Relaxed point defects in HfMoN2 (P63/mmc)

Each is one defect in a periodic cell, named by the atoms that it adds and removes. Nearby atoms may have rearranged, and its site needn't be the most stable one. Unless it was free, the lattice is the bulk crystal's, which may come from another functional.

One N vacancy (Hf24Mo24N47), relaxed in r2SCAN:
95
Lattice="-8.734 -5.0426 0 8.734 -5.0426 0 0 0 11.7962" pbc="T T T"
Hf -4.375 -7.553 0
Hf 4.375 -7.553 0
Hf 0 -5.055 0.01
Hf -5.834 -5.036 0.01
Hf -2.924 -5.041 0
Hf 2.924 -5.041 0
Hf 5.834 -5.036 0.01
Hf -1.451 -2.534 0
Hf 1.451 -2.534 0
N -2.893 -8.387 1.616
N 2.893 -8.387 1.616
N -4.379 -5.876 1.622
N -1.461 -5.907 1.616
N 1.461 -5.907 1.616
N 4.379 -5.876 1.622
N -2.911 -3.362 1.618
N 0 -3.375 1.622
N 2.911 -3.362 1.618
N -1.432 -0.833 1.616
N 1.432 -0.833 1.616
Mo -1.48 -7.55 2.954
Mo 1.48 -7.55 2.954
Mo 0 -5.058 2.954
Mo -5.836 -5.035 2.954
Mo -2.911 -5.04 2.95
Mo 2.911 -5.04 2.95
Mo 5.836 -5.035 2.954
Mo -4.365 -2.523 2.95
Mo -1.458 -2.522 2.95
Mo 1.458 -2.522 2.95
Mo 4.365 -2.523 2.95
Mo 0 -0.028 2.954
N 0 -8.404 4.222
N -7.262 -5.891 4.296
N -4.367 -5.883 4.285
N -1.454 -5.864 4.296
N 1.454 -5.864 4.296
N 4.367 -5.883 4.285
N 7.262 -5.891 4.296
N -5.807 -3.372 4.296
N -2.911 -3.362 4.279
N 0 -3.361 4.285
N 2.911 -3.362 4.279
N 5.807 -3.372 4.296
Hf 0 -10.081 5.884
Hf -4.363 -7.565 5.894
Hf -1.452 -7.566 5.884
Hf 1.452 -7.566 5.884
Hf 4.363 -7.565 5.894
Hf -5.822 -5.043 5.895
Hf -2.909 -5.046 5.894
Hf 0 -5.041 5.895
Hf 2.909 -5.046 5.894
Hf 5.822 -5.043 5.895
Hf -1.454 -2.517 5.894
Hf 1.454 -2.517 5.894
N -1.454 -9.244 7.51
N 1.454 -9.244 7.51
N -2.908 -6.726 7.512
N 0 -6.725 7.51
N 2.908 -6.726 7.512
N -4.369 -4.201 7.514
N -1.455 -4.205 7.514
N 1.455 -4.205 7.514
N 4.369 -4.201 7.514
N -2.909 -1.679 7.514
N 0 -1.676 7.512
N 2.909 -1.679 7.514
Mo 0 -10.083 8.842
Mo -1.453 -7.565 8.842
Mo 1.453 -7.565 8.842
Mo -5.824 -5.042 8.848
Mo -2.911 -5.042 8.844
Mo 0 -5.044 8.848
Mo 2.911 -5.042 8.844
Mo 5.824 -5.042 8.848
Mo -4.366 -2.522 8.844
Mo -1.457 -2.522 8.844
Mo 1.457 -2.522 8.844
Mo 4.366 -2.522 8.844
N -2.914 -6.722 10.179
N 0 -6.717 10.177
N 2.914 -6.722 10.179
N -7.273 -4.205 10.177
N -4.365 -4.202 10.179
N -1.457 -4.2 10.179
N 1.457 -4.2 10.179
N 4.365 -4.202 10.179
N 7.273 -4.205 10.177
N -2.912 -1.683 10.179
N 0 -1.683 10.179
N 2.912 -1.683 10.179
Hf -1.478 -7.551 11.787
Hf 1.478 -7.551 11.787
Hf 0 -0.026 11.787
